Relaxed structures from a DFT study of these cases:
- the (0001) surface of WAl5 (P6322)
- the (10-10) surface of WAl5 (P6322)
- the (10-11) surface of WAl5 (P6322)
- the (10-12) surface of WAl5 (P6322)

They can include metastable forms and reference structures, such as a clean host or a free molecule. Learned potentials proposed many of the starting structures, and made any amorphous part.

A slab (18 Al and 3 W atoms), relaxed in rev-vdW-DF2 with the first 3 atoms held:
21
Lattice="4.9037 0 0 -2.4518 4.2467 0 0 0 27" pbc="T T F"
Al 0 0 12.647
Al 2.452 1.416 12.647
W 0 2.831 12.647
Al 1.678 0.069 5.888
Al 4.003 1.418 5.888
Al 1.673 2.756 5.888
Al -0.001 2.83 8.146
Al 2.451 4.246 8.217
W 2.451 1.414 8.273
Al 0.817 1.435 10.429
Al -1.617 2.821 10.429
Al 0.8 4.235 10.429
Al -0.817 1.435 14.866
Al 1.616 2.821 14.866
Al -0.801 4.236 14.866
W 2.45 1.415 17.021
Al -0.001 2.83 17.149
Al 2.45 4.246 17.077
Al 3.223 0.07 19.406
Al 0.899 1.418 19.407
Al 3.229 2.757 19.406

A slab (17 Al and 4 W atoms), relaxed in rev-vdW-DF2 with the first 3 atoms held:
21
Lattice="4.9037 0 0 -2.4518 4.2467 0 0 0 27" pbc="T T F"
Al 3.244 0 12.647
Al 0.83 1.437 12.647
Al -1.622 2.809 12.647
Al 2.458 1.418 5.789
Al 0.006 0.003 5.863
W 0.006 2.833 6.16
Al 1.647 0.04 8.178
Al 4.054 1.405 8.177
Al 1.668 2.807 8.178
Al 0.003 0.001 10.4
W 2.455 1.417 10.429
Al 0.003 2.832 10.433
Al 2.453 1.414 14.862
W 0.001 2.829 14.865
Al -2.451 4.245 14.894
Al -0.786 1.438 17.117
Al 1.599 2.841 17.117
Al -0.807 4.207 17.117
W 2.454 1.414 19.135
Al -2.451 4.244 19.431
Al 0.001 2.829 19.506

A slab (40 Al and 8 W atoms), relaxed in rev-vdW-DF2 with the first 8 atoms held:
48
Lattice="4.9037 0 0 0 8.8629 0 0 0 29" pbc="T T F"
Al 0.83 0 13.121
W 2.452 2.216 13.099
Al 4.074 4.431 13.121
Al 2.452 6.647 13.099
Al 3.282 0 14.493
Al 0 2.216 14.515
Al 1.622 4.431 14.493
W 0 6.647 14.515
Al 1.529 4.474 5.938
Al 3.376 8.821 5.939
Al 0.002 2.216 5.978
W 0.001 6.647 6.323
Al 0.855 0.024 7.372
Al 2.453 2.216 7.433
Al 4.05 4.407 7.371
Al 2.452 6.647 7.392
W 0 2.216 8.851
Al 1.569 4.453 8.853
Al 0 6.647 8.904
Al 3.335 8.841 8.853
Al 0.854 0.012 10.24
Al 2.452 2.216 10.249
Al 4.051 4.42 10.24
W 2.452 6.647 10.301
Al 3.252 0.005 11.681
Al 0 2.216 11.682
Al 1.651 4.426 11.681
Al 0 6.647 11.693
Al 2.452 2.216 15.921
Al 4.103 4.437 15.934
Al 2.452 6.647 15.932
Al 0.8 8.857 15.934
W 4.903 2.216 17.313
Al 1.598 4.443 17.374
Al 0 6.647 17.366
Al 3.305 8.851 17.374
Al 2.451 2.215 18.71
Al 0.882 0.021 18.762
Al 4.02 4.409 18.761
W 2.451 6.647 18.764
Al 4.902 2.215 20.223
Al 1.597 4.455 20.243
Al 4.903 6.646 20.182
Al 3.305 8.838 20.244
W 2.45 2.215 21.292
Al 2.451 6.646 21.637
Al 0.923 0.041 21.676
Al 3.979 4.388 21.676

A slab (34 Al and 6 W atoms), relaxed in rev-vdW-DF2 with the first 8 atoms held:
40
Lattice="4.9037 0 0 0 8.8629 0 0 0 26" pbc="T T F"
Al 0.83 0 11.684
W 2.452 2.216 11.662
Al 4.074 4.431 11.684
Al 2.452 6.647 11.662
Al 3.282 0 13.056
Al 0 2.216 13.078
Al 1.622 4.431 13.056
W 0 6.647 13.078
Al 2.452 6.646 5.911
Al 4.044 4.464 6.004
Al 0.861 8.828 6.004
Al 2.452 2.215 6.269
W 0 2.215 7.44
Al 1.525 4.477 7.396
Al 0.001 6.646 7.415
Al 3.38 8.816 7.396
Al 0.862 0.013 8.829
Al 4.042 4.417 8.829
W 2.452 6.646 8.841
Al 2.452 2.215 8.904
Al 1.641 4.442 10.238
Al 0 6.647 10.246
Al 3.263 8.852 10.238
Al 0 2.215 10.256
Al 0.812 0.01 14.502
Al 2.453 2.215 14.495
Al 4.094 4.42 14.502
Al 2.453 6.646 14.484
Al 0.002 6.646 15.836
W 0.002 2.214 15.9
Al 1.592 4.443 15.911
Al 3.316 8.848 15.91
Al 0.931 0.044 17.344
Al 2.454 2.214 17.325
Al 3.979 4.384 17.344
W 2.455 6.645 17.299
Al 0.003 6.645 18.471
Al 3.316 0.032 18.735
Al 1.594 4.396 18.737
Al 0.003 2.214 18.829

A slab (36 Al and 8 W atoms), relaxed in rev-vdW-DF2 with the first 4 atoms held:
44
Lattice="4.9037 0 0 0 8.8629 0 0 0 28" pbc="T T F"
Al 3.244 0 13.078
Al 0 2.216 13.078
Al 1.66 4.431 13.078
Al 0 6.647 13.078
Al 0.929 0.027 5.964
Al 3.986 4.405 5.964
Al 2.458 6.647 6.217
W 2.458 2.216 6.252
Al 3.361 0.017 7.332
Al 0.006 2.216 7.346
Al 1.553 4.415 7.33
W 0.006 6.647 7.402
Al 0.849 0.02 8.784
Al 4.062 4.411 8.783
Al 2.456 2.216 8.856
Al 2.456 6.647 8.893
Al 1.618 4.429 10.25
Al 0.003 6.647 10.228
Al 3.291 0.003 10.25
W 0.003 2.215 10.269
Al 4.084 4.435 11.639
Al 0.823 8.859 11.639
Al 2.453 2.216 11.652
W 2.453 6.647 11.69
Al 0.821 0.005 14.516
W 2.452 2.217 14.466
Al 4.082 4.429 14.516
Al 2.452 6.648 14.504
Al 3.288 0 15.906
Al 0 2.218 15.927
Al 1.615 4.437 15.906
W 0 6.649 15.887
Al 2.452 2.219 17.263
Al 2.452 6.65 17.301
Al 4.059 4.455 17.373
Al 0.846 8.847 17.372
W 0.001 2.221 18.754
Al 1.549 4.454 18.825
Al 0.001 6.652 18.81
Al 3.356 8.851 18.825
Al 2.453 2.221 19.939
W 2.452 6.653 19.904
Al 3.981 4.464 20.193
Al 0.924 8.842 20.191

A slab (37 Al and 8 W atoms), relaxed in rev-vdW-DF2 with the first 9 atoms held:
45
Lattice="4.9037 0 0 -2.4518 9.8278 0 0 0 28" pbc="T T F"
Al 0.83 1.926 11.745
Al 2.452 9.135 12.083
Al 1.622 6.515 12.422
Al 2.452 3.915 12.722
Al 3.244 1.305 13.041
Al 0 8.523 13.36
Al -0.83 5.922 13.659
Al 0 3.303 13.998
Al 0.83 0.684 14.337
Al 2.465 1.687 5.887
Al 1.02 4.235 6.553
Al -0.065 6.744 6.559
Al 2.112 9.004 6.838
W 0.016 1.781 7.071
Al 3.394 3.854 7.587
W 2.406 6.39 7.67
Al 2.475 1.11 8.349
Al -0.858 8.303 8.678
Al -0.004 5.699 8.967
Al 0.831 3.144 9.195
Al -0.013 0.514 9.476
Al 1.601 7.763 9.817
Al 2.467 5.109 10.129
Al 3.297 2.547 10.467
W -0.004 9.729 10.819
Al -0.819 7.122 11.162
W 0.001 4.521 11.455
W 2.454 7.916 14.627
Al 1.633 5.315 14.92
W 2.447 2.709 15.263
Al 3.297 0.062 15.614
Al 0.016 7.329 15.952
Al -0.851 4.674 16.266
Al -0.013 2.095 16.606
Al -1.62 9.294 16.886
Al 2.45 6.738 17.115
Al 1.594 4.134 17.403
Al 2.476 1.5 17.733
W -0.044 6.047 18.412
Al 0.944 8.584 18.495
W 0.017 0.829 19.011
Al -0.337 3.433 19.247
Al 2.389 5.693 19.522
Al -1.43 8.203 19.528
Al 2.467 0.924 20.195

A slab (35 Al and 8 W atoms), relaxed in rev-vdW-DF2 with the first 9 atoms held:
43
Lattice="4.9037 0 0 -2.4518 9.8278 0 0 0 27" pbc="T T F"
Al 0.83 1.926 11.406
Al 2.452 9.135 11.745
Al 1.622 6.515 12.083
Al 2.452 3.915 12.383
Al 3.244 1.305 12.702
Al 0 8.523 13.021
Al -0.83 5.922 13.321
Al 0 3.303 13.659
Al 0.83 0.684 13.998
Al -0.071 6.738 6.242
Al 0.968 4.219 6.279
Al 1.925 8.934 6.68
W 0.006 1.764 6.841
Al 3.347 3.792 7.284
W 2.406 6.349 7.366
Al 2.469 1.145 7.751
Al -0.854 8.332 8.3
Al -0.021 5.667 8.638
Al 0.85 3.119 8.885
Al -0.01 0.518 9.169
Al 1.596 7.745 9.484
Al 2.461 5.088 9.808
Al 3.293 2.52 10.084
W -0.004 9.734 10.455
Al -0.826 7.125 10.809
W -0.005 4.514 11.13
W 2.447 7.923 14.274
Al 1.626 5.312 14.596
W 2.448 2.704 14.949
Al 3.293 0.09 15.32
Al 0.01 7.35 15.596
Al -0.856 4.693 15.921
Al -0.009 2.092 16.235
Al -1.601 9.319 16.519
Al 2.431 6.77 16.766
Al 1.598 4.105 17.105
Al 2.47 1.465 17.654
W -0.045 6.089 18.038
Al 0.896 8.646 18.12
W 0.008 0.846 18.564
Al -0.526 3.504 18.725
Al -1.483 8.218 19.125
Al 2.382 5.699 19.162

A slab (33 Al and 8 W atoms), relaxed in rev-vdW-DF2 with the first 9 atoms held:
41
Lattice="4.9037 0 0 -2.4518 9.8278 0 0 0 26" pbc="T T F"
Al 0.83 1.926 11.067
Al 2.452 9.135 11.406
Al 1.622 6.515 11.745
Al 2.452 3.915 12.044
Al 3.244 1.305 12.363
Al 0 8.523 12.683
Al -0.83 5.922 12.982
Al 0 3.303 13.321
Al 0.83 0.684 13.659
Al 0.795 4.338 5.961
Al 1.898 8.935 6.437
W -0.024 1.795 6.533
Al 3.198 3.739 6.976
W 2.329 6.33 7.126
Al 2.451 1.118 7.455
Al -0.744 8.25 7.803
Al -0.084 5.707 8.191
Al 0.81 3.168 8.544
Al 0.037 0.498 8.835
Al 1.598 7.749 9.158
Al 2.431 5.111 9.494
Al 3.304 2.51 9.747
W 0.007 9.734 10.117
Al -0.828 7.133 10.429
W -0.016 4.517 10.791
W 2.436 7.921 13.936
Al 1.624 5.305 14.298
W 2.459 2.704 14.609
Al 3.304 0.1 14.98
Al -0.021 7.327 15.233
Al -0.853 4.689 15.569
Al 0.037 2.112 15.892
Al -1.643 9.27 16.183
Al 2.369 6.73 16.536
Al 1.708 4.188 16.923
Al 2.45 1.492 17.272
W -0.122 6.108 17.6
Al 0.747 8.698 17.751
W -0.024 0.816 18.194
Al -0.553 3.502 18.289
Al -1.656 8.101 18.766

A slab (31 Al and 8 W atoms), relaxed in rev-vdW-DF2 with the first 9 atoms held:
39
Lattice="4.9037 0 0 -2.4518 9.8278 0 0 0 26" pbc="T T F"
Al 0.83 1.926 10.768
Al 2.452 9.135 11.106
Al 1.622 6.515 11.445
Al 2.452 3.915 11.745
Al 3.244 1.305 12.064
Al 0 8.523 12.383
Al -0.83 5.922 12.683
Al 0 3.303 13.021
Al 0.83 0.684 13.36
Al 1.846 8.943 6.232
W -0.073 1.704 6.285
Al 3.163 3.735 6.696
W 2.428 6.408 6.881
Al 2.424 1.108 7.203
Al -0.742 8.264 7.543
Al -0.026 5.692 7.819
Al 0.786 3.178 8.202
Al 0.006 0.495 8.57
Al 1.602 7.733 8.908
Al 2.439 5.106 9.186
Al 3.289 2.504 9.447
W -0.01 9.72 9.828
Al -0.836 7.113 10.117
W -0.014 4.517 10.453
W 2.438 7.921 13.675
Al 1.616 5.325 14.011
W 2.442 2.718 14.299
Al 3.289 0.106 14.68
Al -0.013 7.332 14.941
Al -0.85 4.704 15.22
Al 0.007 2.115 15.557
Al -1.666 9.259 15.926
Al 2.425 6.746 16.309
Al 1.71 4.174 16.586
Al 2.424 1.501 16.925
W -0.025 6.03 17.247
Al 0.711 8.703 17.434
W -0.073 0.905 17.843
Al -0.606 3.495 17.897

A slab (41 Al and 8 W atoms), relaxed in rev-vdW-DF2 with the first 9 atoms held:
49
Lattice="4.9037 0 0 -2.4518 9.8278 0 0 0 29" pbc="T T F"
Al 1.622 7.758 12.363
Al 2.452 5.138 12.702
Al 3.282 2.519 13.041
W 0 9.746 13.34
Al -0.792 7.136 13.659
W 0 4.527 13.979
Al 0.83 1.926 14.278
Al 2.452 9.135 14.617
Al 1.622 6.515 14.956
Al 1.691 0.865 6.061
Al 0.56 5.57 6.512
W -0.003 8.172 6.583
Al 0.119 2.931 6.913
Al 4.117 0.272 7.192
Al 2.434 7.47 7.476
Al 3.153 4.934 7.845
Al 2.532 2.284 8.252
Al -0.872 9.515 8.593
Al -0.049 6.911 8.902
Al 0.858 4.316 9.176
W 0.028 1.706 9.508
Al 1.606 8.922 9.754
W 2.437 6.346 10.177
Al 3.291 3.747 10.436
Al 2.478 1.094 10.787
Al -0.835 8.339 11.133
Al -0.005 5.737 11.422
Al 0.812 3.125 11.728
Al 0.001 0.523 12.058
Al 2.452 3.922 15.261
Al 3.264 1.32 15.591
Al -0.005 8.536 15.897
Al -0.835 5.934 16.186
Al 0.026 3.351 16.532
Al 0.839 0.698 16.884
W 2.437 7.927 17.142
Al 1.606 5.351 17.565
W 2.48 2.739 17.811
Al 3.31 0.129 18.143
Al -0.05 7.361 18.417
Al -0.872 4.758 18.726
Al 0.08 2.161 19.067
Al -1.752 9.339 19.475
Al 2.434 6.802 19.843
Al 1.664 4.173 20.127
Al 2.57 1.514 20.406
W -0.003 6.101 20.736
Al 0.561 8.703 20.806
Al -0.761 3.58 21.258

A slab (39 Al and 8 W atoms), relaxed in rev-vdW-DF2 with the first 9 atoms held:
47
Lattice="4.9037 0 0 -2.4518 9.8278 0 0 0 28" pbc="T T F"
Al 1.622 7.758 12.044
Al 2.452 5.138 12.383
Al 3.282 2.519 12.722
W 0 9.746 13.021
Al -0.792 7.136 13.34
W 0 4.527 13.659
Al 0.83 1.926 13.959
Al 2.452 9.135 14.298
Al 1.622 6.515 14.636
Al 0.536 5.525 6.184
W 0.025 8.073 6.25
Al -0.096 2.989 6.684
Al 3.992 0.326 6.787
Al 2.442 7.501 7.121
Al 3.138 4.953 7.572
Al 2.481 2.275 8.038
Al -0.896 9.605 8.096
Al -0.044 6.945 8.57
Al 0.83 4.33 8.892
W 0.044 1.719 9.213
Al 1.615 8.937 9.386
W 2.444 6.337 9.859
Al 3.288 3.743 10.167
Al 2.475 1.068 10.479
Al -0.839 8.349 10.774
Al -0.001 5.748 11.103
Al 0.816 3.127 11.424
Al 0.001 0.516 11.739
Al 2.453 3.929 14.941
Al 3.269 1.318 15.256
Al 0 8.525 15.577
Al -0.84 5.924 15.907
Al 0.023 3.378 16.201
Al 0.836 0.703 16.513
W 2.444 7.937 16.821
Al 1.615 5.337 17.293
W 2.496 2.728 17.467
Al 3.282 0.116 17.789
Al -0.045 7.33 18.111
Al 0.029 2.172 18.642
Al -0.898 4.671 18.585
Al -1.765 9.321 19.11
Al 2.439 6.774 19.558
Al 1.537 4.123 19.894
Al 2.355 1.46 19.995
W 0.022 6.204 20.431
Al 0.535 8.752 20.496

A slab (39 Al and 6 W atoms), relaxed in rev-vdW-DF2 with the first 9 atoms held:
45
Lattice="4.9037 0 0 -2.4518 9.8278 0 0 0 28" pbc="T T F"
Al 1.622 7.758 11.745
Al 2.452 5.138 12.083
Al 3.282 2.519 12.422
W 0 9.746 12.722
Al -0.792 7.136 13.041
W 0 4.527 13.36
Al 0.83 1.926 13.659
Al 2.452 9.135 13.998
Al 1.622 6.515 14.337
Al 0.679 5.465 6.082
Al -0.078 2.888 6.367
Al 3.986 0.309 6.583
Al 2.29 7.481 6.874
Al 3.148 4.926 7.175
Al 2.501 2.243 7.696
Al -0.876 9.581 7.777
Al -0.1 6.911 8.277
Al 0.875 4.289 8.6
W 0.074 1.723 8.967
Al 1.614 8.983 9.158
W 2.419 6.368 9.514
Al 3.3 3.761 9.829
Al 2.475 1.118 10.199
Al -0.85 8.367 10.481
Al -0.008 5.756 10.806
Al 0.815 3.134 11.145
Al 0.006 0.525 11.453
Al 2.458 3.92 14.628
Al 3.267 1.311 14.937
Al -0.008 8.517 15.275
Al -0.851 5.906 15.6
Al 0.023 3.327 15.882
Al 0.848 0.684 16.253
W 2.418 7.906 16.568
Al 1.615 5.29 16.923
W 2.526 2.721 17.114
Al 3.326 0.155 17.481
Al -0.101 7.36 17.804
Al -0.875 4.69 18.306
Al 0.05 2.202 18.385
Al -1.756 9.347 18.907
Al 2.292 6.791 19.207
Al 1.536 4.134 19.498
Al 2.374 1.555 19.715
Al 0.679 8.805 19.999

A slab (37 Al and 6 W atoms), relaxed in rev-vdW-DF2 with the first 9 atoms held:
43
Lattice="4.9037 0 0 -2.4518 9.8278 0 0 0 27" pbc="T T F"
Al 1.622 7.758 11.406
Al 2.452 5.138 11.745
Al 3.282 2.519 12.083
W 0 9.746 12.383
Al -0.792 7.136 12.702
W 0 4.527 13.021
Al 0.83 1.926 13.321
Al 2.452 9.135 13.659
Al 1.622 6.515 13.998
Al -0.086 2.93 6.04
Al 4.052 0.382 6.258
Al 2.54 7.519 6.452
Al 3.208 4.994 6.679
Al 2.464 2.27 7.34
Al -0.823 9.609 7.448
Al -0.037 6.966 7.968
Al 0.858 4.33 8.181
W 0.052 1.738 8.681
Al 1.655 8.976 8.794
W 2.403 6.353 9.177
Al 3.297 3.78 9.462
Al 2.471 1.141 9.862
Al -0.852 8.375 10.144
Al -0.014 5.752 10.467
Al 0.817 3.158 10.79
Al 0.001 0.529 11.112
Al 2.452 3.916 14.293
Al 3.269 1.287 14.614
Al -0.014 8.521 14.937
Al -0.852 5.897 15.26
Al 0.019 3.305 15.542
Al 0.845 0.665 15.941
W 2.403 7.919 16.227
Al 1.655 5.296 16.61
W 2.503 2.706 16.723
Al 3.309 0.115 17.223
Al -0.037 7.307 17.436
Al -0.823 4.664 17.956
Al 0.012 2.175 18.064
Al -1.696 9.279 18.725
Al 2.541 6.754 18.952
Al 1.6 4.063 19.147
Al 2.365 1.515 19.364

A slab (35 Al and 6 W atoms), relaxed in rev-vdW-DF2 with the first 9 atoms held:
41
Lattice="4.9037 0 0 -2.4518 9.8278 0 0 0 26" pbc="T T F"
Al 1.622 7.758 11.067
Al 2.452 5.138 11.406
Al 3.282 2.519 11.745
W 0 9.746 12.044
Al -0.792 7.136 12.363
W 0 4.527 12.683
Al 0.83 1.926 12.982
Al 2.452 9.135 13.321
Al 1.622 6.515 13.659
Al 4.103 0.223 6.086
Al 2.501 7.396 6.305
Al 3.397 4.835 6.391
Al 2.51 2.257 6.912
Al -0.827 9.53 7.218
Al 0.917 4.294 7.645
Al -0.035 6.828 7.668
W 0.047 1.709 8.246
Al 1.611 8.94 8.553
W 2.404 6.365 8.892
Al 3.325 3.798 9.062
Al 2.467 1.165 9.498
Al -0.839 8.364 9.832
Al -0.007 5.729 10.14
Al 0.821 3.173 10.385
Al 0.01 0.55 10.757
Al 2.462 3.895 13.97
Al 3.273 1.272 14.341
Al -0.007 8.544 14.586
Al -0.839 5.909 14.895
Al 0.015 3.28 15.229
Al 0.873 0.647 15.664
W 2.404 7.908 15.835
Al 1.611 5.333 16.174
W 2.5 2.736 16.481
Al 3.369 0.151 17.082
Al -0.035 7.444 17.059
Al -0.827 4.743 17.509
Al 0.058 2.188 17.814
Al -1.506 9.438 18.336
Al 2.501 6.877 18.422
Al 1.651 4.222 18.641

A slab (33 Al and 6 W atoms), relaxed in rev-vdW-DF2 with the first 9 atoms held:
39
Lattice="4.9037 0 0 -2.4518 9.8278 0 0 0 26" pbc="T T F"
Al 1.622 7.758 10.768
Al 2.452 5.138 11.106
Al 3.282 2.519 11.445
W 0 9.746 11.745
Al -0.792 7.136 12.064
W 0 4.527 12.383
Al 0.83 1.926 12.683
Al 2.452 9.135 13.021
Al 1.622 6.515 13.36
Al 2.581 7.172 5.987
Al 3.521 4.664 6.161
Al 2.54 2.125 6.704
Al -0.952 9.439 6.801
Al 1.028 4.287 7.417
Al 0.012 6.821 7.399
W 0.058 1.741 7.967
Al 1.604 8.965 8.025
W 2.445 6.341 8.655
Al 3.351 3.779 8.833
Al 2.473 1.108 9.206
Al -0.857 8.352 9.515
Al 0.016 5.727 9.851
Al 0.833 3.151 10.118
Al 0 0.53 10.43
Al 2.452 3.915 13.698
Al 3.285 1.294 14.01
Al 0.016 8.546 14.276
Al -0.857 5.921 14.613
Al 0.021 3.337 14.922
Al 0.899 0.666 15.294
W 2.445 7.931 15.472
Al 1.604 5.307 16.103
W 2.51 2.703 16.16
Al 3.479 0.158 16.71
Al 0.012 7.451 16.729
Al -0.952 4.833 17.327
Al 0.088 2.32 17.424
Al -1.383 9.608 17.965
Al 2.581 7.1 18.141

A slab (41 Al and 8 W atoms), relaxed in rev-vdW-DF2 with the first 9 atoms held:
49
Lattice="4.9037 0 0 -2.4518 9.8278 0 0 0 29" pbc="T T F"
Al 3.282 3.761 12.363
Al 2.452 1.142 12.702
Al -0.83 8.35 13.041
Al 0 5.75 13.34
Al 0.792 3.14 13.659
Al 0 0.53 13.979
Al 1.622 7.758 14.278
Al 2.452 5.138 14.617
Al 3.282 2.519 14.956
Al 1.012 6.475 6.12
Al 0.079 3.959 6.418
Al 4.001 1.459 6.631
Al 2.435 8.678 7.036
Al -1.444 6.096 7.146
Al 1.603 0.931 7.645
W 2.496 3.57 7.657
W -0.013 8.163 8.278
Al 0.876 5.544 8.633
Al 0.036 2.864 8.892
Al 4.032 0.341 9.209
Al 2.476 7.565 9.505
Al 3.298 4.959 9.815
Al 2.451 2.36 10.117
Al -0.844 9.614 10.409
Al 0.001 6.986 10.786
Al 0.831 4.342 11.129
W -0.003 1.742 11.451
Al 1.654 8.97 11.743
W 2.458 6.354 12.05
W 0.006 9.754 15.269
Al -0.798 7.138 15.576
W -0.003 4.538 15.869
Al 0.831 1.938 16.19
Al 2.453 9.121 16.533
Al 1.608 6.493 16.91
Al 2.452 3.92 17.202
Al 3.298 1.321 17.505
Al 0.024 8.543 17.815
Al -0.871 5.939 18.11
Al 0.036 3.416 18.427
Al 0.876 0.736 18.687
W 2.439 7.944 19.041
W 2.496 2.71 19.662
Al 1.603 5.349 19.674
Al 3.46 0.184 20.173
Al -0.017 7.43 20.283
Al -0.902 4.82 20.688
Al 0.079 2.321 20.901
Al -1.44 9.632 21.199

A slab (39 Al and 8 W atoms), relaxed in rev-vdW-DF2 with the first 9 atoms held:
47
Lattice="4.9037 0 0 -2.4518 9.8278 0 0 0 28" pbc="T T F"
Al 3.282 3.761 12.044
Al 2.452 1.142 12.383
Al -0.83 8.35 12.722
Al 0 5.75 13.021
Al 0.792 3.14 13.34
Al 0 0.53 13.659
Al 1.622 7.758 13.959
Al 2.452 5.138 14.298
Al 3.282 2.519 14.636
Al 0.14 3.731 6.164
Al 3.86 1.317 6.345
Al 2.378 8.642 6.752
Al -1.419 6.078 6.883
W 2.531 3.542 7.343
Al 1.499 0.949 7.354
Al 0.964 5.656 7.981
W -0.049 8.192 7.982
Al 0.02 2.909 8.637
Al 4.02 0.331 8.933
Al 2.455 7.55 9.219
Al 3.296 4.975 9.485
Al 2.443 2.356 9.807
Al -0.851 9.591 10.118
Al 0.014 6.953 10.434
Al 0.841 4.375 10.773
W -0.007 1.741 11.134
Al 1.64 8.962 11.442
W 2.456 6.353 11.747
W 0.004 9.755 14.934
Al -0.812 7.146 15.238
W -0.007 4.539 15.547
Al 0.841 1.905 15.908
Al 2.466 9.154 16.247
Al 1.601 6.517 16.562
Al 2.443 3.923 16.874
Al 3.297 1.305 17.196
Al 0.003 8.558 17.462
Al -0.884 5.949 17.748
Al 0.021 3.371 18.044
Al 0.964 0.624 18.7
W 2.404 7.915 18.698
W 2.531 2.737 19.338
Al 1.499 5.331 19.327
Al 3.485 0.201 19.797
Al -0.073 7.466 19.929
Al -1.043 4.963 20.335
Al 0.14 2.549 20.517

A slab (46 Al and 8 W atoms), relaxed in rev-vdW-DF2 with the first 10 atoms held:
54
Lattice="4.9037 0 0 0 12.2755 0 0 0 27" pbc="T T F"
Al 2.452 4.146 11.605
W 0 10.284 11.605
Al 0.83 0.573 12.132
Al 1.622 6.71 12.132
Al 0 3.167 12.628
Al 2.452 9.305 12.628
Al 4.074 5.761 13.123
Al 3.282 11.899 13.123
W 2.452 2.187 13.65
Al 0 8.325 13.65
Al 1.628 0.454 5.86
Al 0.872 6.568 5.995
Al 2.413 3.003 6.553
Al 3.317 5.64 6.648
Al 4.809 9.021 6.638
Al 4.052 11.757 6.669
Al 0.069 1.822 7.554
W 2.401 8.074 7.634
Al 1.715 10.699 7.82
Al 0.685 4.493 7.959
Al 4.846 7.038 8.534
W 2.54 0.931 8.626
Al 3.308 3.505 9.058
Al 4.006 9.67 9.093
Al 2.415 6.103 9.519
Al 0.039 12.204 9.521
Al 0.839 2.535 10.071
Al 1.571 8.706 10.052
W 4.897 5.104 10.589
Al 2.443 11.274 10.576
Al 3.279 1.562 11.105
Al 4.077 7.687 11.091
Al 1.626 4.785 14.164
Al 0.828 10.91 14.15
Al 4.896 1.198 14.679
W 2.446 7.368 14.667
Al 4.023 3.766 15.203
Al 3.292 9.936 15.184
Al 2.491 0.268 15.734
Al 4.867 6.369 15.736
Al 1.553 2.802 16.161
Al 0.857 8.967 16.197
W 0.089 11.541 16.629
Al 2.395 5.434 16.72
Al 3.136 7.979 17.298
Al 4.168 1.771 17.436
W 4.854 4.397 17.621
Al 2.523 10.65 17.701
Al 1.601 0.713 18.59
Al 2.359 3.449 18.616
Al 0.865 6.832 18.606
Al 4.867 9.469 18.702
Al 3.324 5.904 19.258
Al 4.08 12.016 19.398

A slab (42 Al and 8 W atoms), relaxed in rev-vdW-DF2 with the first 10 atoms held:
50
Lattice="4.9037 0 0 0 12.2755 0 0 0 26" pbc="T T F"
Al 2.452 4.146 11.11
W 0 10.284 11.11
Al 0.83 0.573 11.637
Al 1.622 6.71 11.637
Al 0 3.167 12.132
Al 2.452 9.305 12.132
Al 4.074 5.761 12.628
Al 3.282 11.899 12.628
W 2.452 2.187 13.154
Al 0 8.325 13.154
Al 0.029 8.787 6.035
Al 2.455 3 6.111
Al 2.703 5.725 6.182
Al 3.928 11.353 6.482
Al 0.093 1.657 7.034
W 2.461 8.132 7.145
Al 1.542 10.704 7.251
Al 0.693 4.429 7.569
Al 4.878 6.98 7.945
W 2.537 0.941 8.015
Al 3.294 3.514 8.606
Al 4.073 9.611 8.597
Al 2.425 6.122 9.027
Al 0.028 12.155 9.041
Al 0.846 2.53 9.592
Al 1.598 8.709 9.552
Al 2.449 11.26 10.046
W 4.897 5.121 10.105
Al 3.269 1.557 10.574
Al 4.089 7.695 10.579
Al 1.637 4.776 13.686
Al 0.817 10.914 13.69
Al 4.901 1.211 14.219
W 2.445 7.351 14.16
Al 4.05 3.762 14.712
Al 3.298 9.942 14.672
Al 2.48 0.316 15.224
Al 4.877 6.349 15.238
Al 1.621 2.861 15.667
Al 0.842 8.957 15.659
Al 2.426 5.492 16.32
W 0.085 11.531 16.25
Al 3.146 8.044 16.695
Al 3.994 1.767 17.013
W 0.009 4.34 17.12
Al 2.544 10.814 17.231
Al 1.476 1.118 17.783
Al 0.25 6.746 18.083
Al 2.481 3.684 18.23
Al 0.003 9.471 18.154

A slab (48 Al and 10 W atoms), relaxed in rev-vdW-DF2 with the first 10 atoms held:
58
Lattice="4.9037 0 0 0 12.2755 0 0 0 28" pbc="T T F"
Al 0.83 2.562 12.132
Al 1.622 8.699 12.132
W 0 5.126 12.659
Al 2.452 11.264 12.659
Al 3.244 1.567 13.17
Al 4.111 7.705 13.17
Al 2.452 4.146 13.681
W 0 10.284 13.681
Al 0.83 0.573 14.208
Al 1.622 6.71 14.208
Al 1.396 2.088 6.113
Al 0.812 8.519 6.111
Al 2.491 4.519 6.558
Al 3.957 1.303 6.779
W 0.129 11.067 6.788
Al 3.281 7.311 6.908
Al 2.599 10.061 7.421
W 0.009 3.838 7.649
Al 0.863 6.379 7.875
Al 1.702 0.283 8.12
Al 2.471 2.854 8.626
Al 4.864 9.045 8.609
Al 3.291 5.502 9.029
Al 4.104 11.68 9.098
Al 0.005 1.938 9.562
W 2.426 8.052 9.55
Al 0.801 4.528 10.102
Al 1.649 10.632 10.055
W 2.46 0.932 10.64
Al 4.901 7.097 10.57
Al 3.295 3.518 11.147
Al 4.06 9.663 11.142
Al 2.458 6.108 11.617
Al 0.016 12.23 11.642
Al 0.016 3.18 14.698
Al 2.458 9.301 14.723
Al 4.06 5.747 15.198
Al 3.295 11.891 15.193
W 2.46 2.202 15.699
Al 4.901 8.313 15.77
Al 0.801 10.882 16.238
Al 1.649 4.778 16.284
Al 0.005 1.196 16.778
W 2.426 7.357 16.79
Al 4.104 3.73 17.242
Al 3.29 9.908 17.311
Al 2.471 0.28 17.714
Al 4.864 6.364 17.731
Al 1.702 2.851 18.219
Al 0.863 9.031 18.465
W 0.008 11.572 18.691
Al 2.599 5.349 18.919
Al 3.281 8.099 19.432
Al 3.956 1.831 19.561
W 0.129 4.343 19.552
Al 2.49 10.891 19.781
Al 1.396 1.047 20.227
Al 0.812 6.891 20.229
